Relaxed surfaces of CoNiB (Ima2)

Miller indices refer to the conventional cell with roughly a = 4.2 Å, b = 5.0 Å, c = 5.0 Å. A slab's termination, or an adsorbate's site, needn't be the most stable one. Unless it was free, the lattice is the bulk crystal's, which may come from another functional.

A (121) slab (24 B, 24 Co and 24 Ni atoms), relaxed in r2SCAN with the first 24 atoms held:
72
Lattice="7.18 0 0 -3.5349 7.3392 0 0 0 24.7771" pbc="T T F"
B 0.119 1.13 10.917
B 1.942 4.8 10.917
Co 3.733 0.572 11.064
Co -1.625 4.242 11.064
Ni 0.753 3.118 11.42
Co 3.138 3.113 11.436
Co -2.219 6.782 11.436
Ni 2.575 6.787 11.42
Ni 5.538 1.983 11.753
Ni 0.181 5.652 11.753
B 1.969 1.418 11.906
B 3.791 5.088 11.906
B 3.773 1.699 12.871
B -1.584 5.368 12.871
Co 0.206 1.14 13.017
Co 2.029 4.81 13.017
Ni 2.584 0.016 13.374
Co 4.969 0.011 13.39
Co -0.388 3.681 13.39
Ni 4.406 3.686 13.374
Ni 2.012 2.551 13.706
Ni 3.834 6.22 13.706
B 5.622 1.986 13.86
B 0.265 5.656 13.86
Co 5.333 3.18 7.249
B 1.833 3.643 7.219
Co -0.025 6.849 7.249
B 3.656 7.312 7.219
Ni 0.587 1.98 7.451
Co 3.043 1.987 7.506
Ni 2.41 5.65 7.451
Co -2.314 5.656 7.506
B 1.694 0.317 7.803
Ni 5.462 0.847 7.821
B 3.517 3.987 7.803
Ni 0.104 4.517 7.821
B 3.724 0.598 8.989
B -1.634 4.268 8.989
Co 1.887 3.667 9.191
Co -3.471 7.337 9.191
Co -0.498 2.544 9.456
Ni 4.282 2.561 9.461
Ni -1.075 6.231 9.461
Co 1.325 6.213 9.456
Ni 1.908 1.394 9.771
Ni 3.731 5.064 9.771
B 5.488 0.855 9.935
B 0.13 4.525 9.935
B 0.272 2.256 14.842
B 2.095 5.925 14.842
Co 3.86 1.702 15.011
Co -1.498 5.372 15.011
Ni 6.225 0.582 15.344
Ni 0.867 4.252 15.344
Co 1.45 0.568 15.353
Co 3.272 4.237 15.353
Ni -1.486 3.121 15.602
Ni 0.336 6.791 15.602
B 2.002 2.523 15.768
B 3.825 6.192 15.768
Co 0.316 2.207 16.971
Co 2.139 5.877 16.971
B 4.136 2.807 17.161
B -1.222 6.477 17.161
Ni 2.795 1.143 17.254
Ni 4.618 4.812 17.254
Co 5.234 1.141 17.384
Ni 2.311 3.563 17.436
Co -0.123 4.811 17.384
Ni -3.047 7.232 17.436
B -1.376 3.144 17.61
B 0.447 6.813 17.61

A (112) slab (24 B, 24 Co and 24 Ni atoms), relaxed in r2SCAN with the first 24 atoms held:
72
Lattice="7.18 0 0 3.5179 7.3307 0 0 0 24.7656" pbc="T T F"
B 7.317 2.261 10.922
B 5.486 5.927 10.922
Ni 3.707 2.821 11.093
Ni 9.056 6.486 11.093
Ni 0.753 0.293 11.416
Co 3.138 0.28 11.427
Co 8.487 3.946 11.427
Ni 6.102 3.958 11.416
Co 5.555 1.434 11.714
Co 3.724 5.099 11.714
B 1.942 1.985 11.888
B 7.291 5.65 11.888
B 3.791 1.701 12.878
B 9.14 5.366 12.878
Ni 7.361 2.26 13.049
Ni 5.53 5.926 13.049
Ni 2.575 3.398 13.372
Co 4.961 3.385 13.383
Ni 7.924 7.063 13.372
Co 10.31 7.051 13.383
Co 2.029 0.874 13.67
Co 7.378 4.539 13.67
B 5.596 1.424 13.844
B 3.764 5.089 13.844
B 7.205 3.441 7.194
B 5.374 7.106 7.194
Ni 5.345 0.209 7.328
Ni 3.514 3.875 7.328
Ni 7.793 1.433 7.429
Ni 5.962 5.099 7.429
Co 3.055 1.416 7.508
Co 8.404 5.081 7.508
Co 5.472 2.536 7.743
B 1.707 3.103 7.727
Co 3.641 6.201 7.743
B 7.056 6.769 7.727
B 3.762 2.806 8.997
B 9.111 6.471 8.997
Ni 7.228 3.385 9.194
Ni 5.397 7.05 9.194
Co 6.698 0.851 9.422
Co 4.867 4.517 9.422
Ni 4.3 0.844 9.47
Ni 2.469 4.51 9.47
Co 1.926 2.016 9.707
Co 7.275 5.682 9.707
B 5.473 2.545 9.941
B 3.642 6.21 9.941
B 7.456 1.154 14.846
B 5.625 4.819 14.846
Ni 3.843 1.677 15.006
Ni 9.192 5.343 15.006
Ni 6.214 2.828 15.338
Ni 4.383 6.493 15.338
Co 1.434 2.889 15.388
Co 6.783 6.554 15.388
Co 5.698 0.278 15.586
Co 3.867 3.944 15.586
B 1.985 0.921 15.748
B 7.334 4.587 15.748
B 4.113 0.61 17.017
Ni 7.48 1.161 16.977
B 2.282 4.276 17.017
Ni 5.649 4.827 16.977
Ni 2.767 2.25 17.267
Ni 8.116 5.915 17.267
Co 5.202 2.287 17.387
Co 3.371 5.952 17.387
Co 7.616 3.495 17.463
Co 5.785 7.16 17.463
B 5.763 0.296 17.587
B 3.932 3.961 17.587

A (110) slab (16 B, 16 Co and 16 Ni atoms), relaxed in r2SCAN with the first 20 atoms held:
48
Lattice="4.0713 0 0 -1.9385 7.9122 0 0 0 25.727" pbc="T T F"
B 3.234 2.448 10.468
B 0.229 6.404 10.468
Co 1.213 1.923 10.709
Co 2.28 5.879 10.709
Ni 2.25 3.784 11.799
Ni -0.755 7.74 11.799
B 0.224 3.254 12.046
B 1.29 7.21 12.046
Ni 3.259 1.425 12.325
Ni 0.254 5.381 12.325
Co 1.247 1.964 13.402
Co 2.313 5.92 13.402
B 0.244 0.123 13.664
B 1.311 4.079 13.664
Co -0.71 3.555 13.905
Co 0.356 7.511 13.905
Ni 3.331 1.459 14.995
Ni 0.326 5.415 14.995
B 1.305 0.929 15.242
B 2.371 4.885 15.242
Co 2.152 2.719 7.053
Co -0.853 6.675 7.053
B 1.132 0.845 7.386
B 2.199 4.801 7.386
Co 3.095 0.296 7.452
Co 0.09 4.252 7.452
Ni 0.111 2.16 8.556
Ni 1.178 6.117 8.556
B 2.153 1.629 8.847
B -0.852 5.585 8.847
Ni 2.178 3.747 9.166
Ni -0.826 7.703 9.166
Co 3.175 0.339 10.212
Co 0.17 4.295 10.212
Ni 1.329 3.045 15.514
Ni -1.676 7.001 15.514
Co -0.684 3.612 16.576
Co 0.382 7.568 16.576
B 2.397 1.76 16.883
B -0.607 5.716 16.883
Co 0.36 1.166 17.156
Co 1.426 5.122 17.156
Ni 1.468 3.033 18.195
Ni -1.536 6.989 18.195
B -0.605 2.538 18.339
B 0.461 6.494 18.339
Ni 2.48 0.688 18.643
Ni -0.525 4.644 18.643

A (101) slab (16 B, 16 Co and 16 Ni atoms), relaxed in r2SCAN with the first 20 atoms held:
48
Lattice="4.0713 0 0 1.9084 7.904 0 0 0 25.7637" pbc="T T F"
B 4.076 3.134 10.492
B 2.995 7.086 10.492
Ni 4.101 1.03 10.757
Ni 3.019 4.982 10.757
Co 2.089 0.476 11.826
Co 5.078 4.428 11.826
B 1.066 2.331 12.072
B 4.055 6.283 12.072
Ni 3.092 2.843 12.355
Ni 2.01 6.795 12.355
Co 4.203 1.005 13.409
Co 3.122 4.957 13.409
B 2.153 1.509 13.691
B 5.143 5.461 13.691
Ni 1.096 3.357 13.956
Ni 4.085 7.309 13.956
Co 3.155 2.803 15.026
Co 2.073 6.755 15.026
B 3.213 0.706 15.271
B 2.132 4.658 15.271
Co 1.036 0.189 7.033
Co 4.026 4.141 7.033
B 3.077 0.76 7.435
B 1.995 4.712 7.435
Ni 2.02 2.647 7.585
Ni 5.01 6.599 7.585
Co 4.078 2.079 8.595
Co 2.996 6.031 8.595
B 3.012 3.929 8.892
B 1.931 7.881 8.892
Ni 2.034 0.52 9.183
Ni 5.024 4.472 9.183
Co 2.047 2.612 10.222
Co 5.037 6.564 10.222
Ni 1.168 1.216 15.55
Ni 4.158 5.168 15.55
Co 1.198 3.322 16.596
Co 4.188 7.274 16.596
B 3.224 3.843 16.925
B 2.143 7.795 16.925
Ni 3.229 1.721 17.171
Ni 2.148 5.673 17.171
Co 1.21 1.202 18.286
Co 4.2 5.154 18.286
B 4.28 3.076 18.358
B 3.199 7.028 18.358
Ni 2.258 3.528 18.679
Ni 5.248 7.48 18.679

A (011) slab (8 B, 8 Co and 8 Ni atoms, net moment 1 μB), relaxed in r2SCAN with the first 9 atoms held:
24
Lattice="4.0713 0 0 -1.9235 3.5883 0 0 0 26.9406" pbc="T T F"
Co 3.09 1.806 11.722
B 0.008 0.01 12.299
B 1.069 1.782 12.299
Ni 0.13 3.577 12.883
Co 0.067 1.178 14.057
Ni 2.126 2.383 14.066
Co 2.023 0.007 15.245
B 1.09 1.8 15.822
B 2.15 3.572 15.822
Co 0.038 1.196 7.08
Ni 2.079 2.411 7.156
Co 1.992 0.026 7.97
B 1.081 1.806 8.807
B 2.14 3.576 8.807
Ni -0.941 1.782 9.379
Ni 1.051 0.589 10.524
Co 1.132 2.978 10.521
Ni -0.935 1.778 16.436
Ni 1.071 0.577 17.539
Co 1.155 2.964 17.597
Co 3.052 1.829 18.864
B 0.058 0.098 19.296
B 1.015 1.696 19.296
Ni 0.178 3.549 19.841

A (211) slab (12 B, 12 Co and 12 Ni atoms, net moment 0.5 μB), relaxed in r2SCAN with the first 14 atoms held:
36
Lattice="4.0713 0 0 -0.0151 7.0471 0 0 0 24.1949" pbc="T T F"
Co 0.165 1.763 10.008
Ni 3.243 5.297 10.598
B 0.224 0.006 11.179
Ni 2.25 0.591 11.199
Co 2.28 2.953 11.178
B 0.229 3.53 11.201
Co 1.231 5.289 11.803
Ni 0.254 1.775 12.392
B 1.311 0.009 12.995
B 1.29 3.532 12.973
Ni 3.316 4.117 12.993
Co 3.346 6.479 12.972
Co 2.313 1.768 13.597
Ni 1.32 5.301 14.187
Ni 1.199 5.296 7.171
Ni 0.116 0.541 7.63
Co 0.154 2.974 7.644
B 2.212 3.611 7.721
B 2.205 6.976 7.714
Co 3.261 5.287 8.219
Ni 2.175 1.75 8.606
B 3.233 0.018 9.394
B 3.212 3.517 9.375
Co 1.186 6.484 9.411
Ni 1.177 4.118 9.455
Ni 0.329 0.607 14.74
B 2.377 0.007 14.766
Co 0.338 2.965 14.759
B 2.355 3.55 14.792
Co 3.391 5.32 15.619
Ni 2.304 1.766 15.974
B 3.36 3.489 16.443
B 3.381 0.101 16.473
Co 1.369 6.457 16.54
Ni 1.39 4.052 16.556
Co 0.277 1.785 17.102

A (233) slab (24 B, 24 Co and 24 Ni atoms, net moment 1.6 μB), relaxed in r2SCAN with the first 24 atoms held:
72
Lattice="7.0471 0 0 0.0087 7.18 0 0 0 25.2554" pbc="T T F"
Ni 0.595 1.641 11.115
Co 2.957 1.621 11.079
Co 1.772 4.04 11.124
B 0.014 5.211 11.106
B 3.538 5.234 11.094
Ni 1.784 6.425 11.11
Co 5.295 2.213 12.142
B 0.014 3.407 12.111
B 3.538 3.385 12.123
Ni 5.307 4.598 12.128
Ni 4.127 6.994 12.132
Co 6.489 6.974 12.097
B 0.014 1.558 13.141
B 3.538 1.58 13.128
Ni 1.784 2.771 13.145
Co 2.965 5.148 13.114
Ni 0.604 5.168 13.15
Co 1.772 0.386 13.159
Co 6.489 3.321 14.131
B 0.023 6.933 14.146
Ni 5.307 0.945 14.162
Ni 4.127 3.341 14.167
Co 5.304 5.739 14.176
B 3.547 6.911 14.158
Co 1.775 4.105 7.043
Ni 1.799 6.542 7.071
Ni 0.561 1.866 7.238
Co 2.945 1.857 7.18
B 0.156 5.376 7.169
B 3.413 5.362 7.187
B 3.612 3.674 7.814
B 6.978 3.69 7.754
Ni 5.299 4.854 7.871
Co 5.294 2.382 8.038
Ni 4.124 7.096 8.025
Co 6.477 7.087 7.987
Co 1.759 0.496 9.054
B 0.004 1.594 9.121
B 3.533 1.625 9.099
Ni 1.754 2.905 9.104
Ni 0.599 5.277 9.136
Co 2.942 5.287 9.118
Ni 4.093 3.444 10.042
Co 6.429 3.431 10.02
Ni 5.285 1.068 10.067
Co 5.3 5.844 10.07
B 3.546 7.036 10.079
B 0.008 7.056 10.074
Ni 0.607 1.508 15.212
Co 2.94 1.515 15.21
Co 1.795 3.91 15.203
B 0.041 5.08 15.188
B 3.538 5.095 15.193
Ni 1.787 6.32 15.202
B 3.53 3.346 16.147
B 0.067 3.351 16.123
Co 6.476 6.838 16.132
Ni 4.145 6.867 16.132
Co 5.35 2.069 16.222
Ni 5.324 4.469 16.197
Ni 1.776 2.575 17.218
Ni 0.627 5.041 17.236
Co 2.99 5.055 17.231
Co 1.814 0.113 17.395
B 0.114 1.253 17.396
B 3.481 1.271 17.455
Ni 4.108 3.074 18.034
Co 6.5 3.074 18.06
B 3.68 6.766 18.091
B 7.002 6.769 18.064
Ni 5.325 0.818 18.245
Co 5.343 5.531 18.253

A (100) slab (20 B, 20 Co and 20 Ni atoms), relaxed in r2SCAN with the first 24 atoms held:
60
Lattice="7.0471 0 0 0.0174 6.9866 0 0 0 23.4422" pbc="T T F"
Ni 5.29 0.587 10.159
Co 2.948 1.716 10.159
Ni 0.586 1.757 10.159
Co 5.286 2.932 10.159
Ni 1.775 4.081 10.159
Co 6.48 5.21 10.159
Ni 4.119 5.251 10.159
Co 1.772 6.425 10.159
B 3.529 3.486 11.192
B 7.053 3.486 11.218
B 3.538 6.98 11.218
B 7.062 6.98 11.192
Ni 1.766 0.587 12.25
Co 6.471 1.716 12.25
Ni 4.11 1.757 12.25
Co 1.763 2.932 12.25
Ni 5.298 4.081 12.25
Co 2.957 5.21 12.25
Ni 0.595 5.251 12.25
Co 5.295 6.425 12.25
B 3.529 3.486 13.308
B 7.053 3.486 13.283
B 3.538 6.98 13.283
B 7.062 6.98 13.308
B 0.013 3.486 7.367
B 3.534 3.486 7.366
B 0.019 6.98 7.366
B 3.545 6.98 7.367
Ni 1.768 0.559 8.017
Ni 4.1 1.744 8.017
Co 6.516 1.729 8.003
Co 1.769 2.95 8.016
Ni 5.3 4.052 8.017
Ni 0.585 5.237 8.017
Co 3.001 5.223 8.003
Co 5.301 6.443 8.016
B 3.526 3.472 9.211
B 7.051 3.488 9.201
B 3.536 6.981 9.201
B 7.059 6.966 9.211
Ni 5.278 0.591 14.328
Co 2.932 1.704 14.338
Ni 0.59 1.761 14.348
Co 5.287 2.92 14.327
Ni 1.763 4.084 14.328
Co 6.464 5.198 14.338
Ni 4.122 5.255 14.348
Co 1.772 6.413 14.327
B 3.509 0.016 15.434
B 3.522 3.482 15.376
B 7.041 3.51 15.434
B 7.054 6.975 15.376
Ni 1.715 0.523 16.387
Ni 4.003 1.747 16.414
Co 6.41 1.734 16.415
Co 1.771 2.93 16.42
Ni 5.248 4.016 16.387
Ni 0.488 5.241 16.414
Co 2.895 5.227 16.415
Co 5.304 6.423 16.42
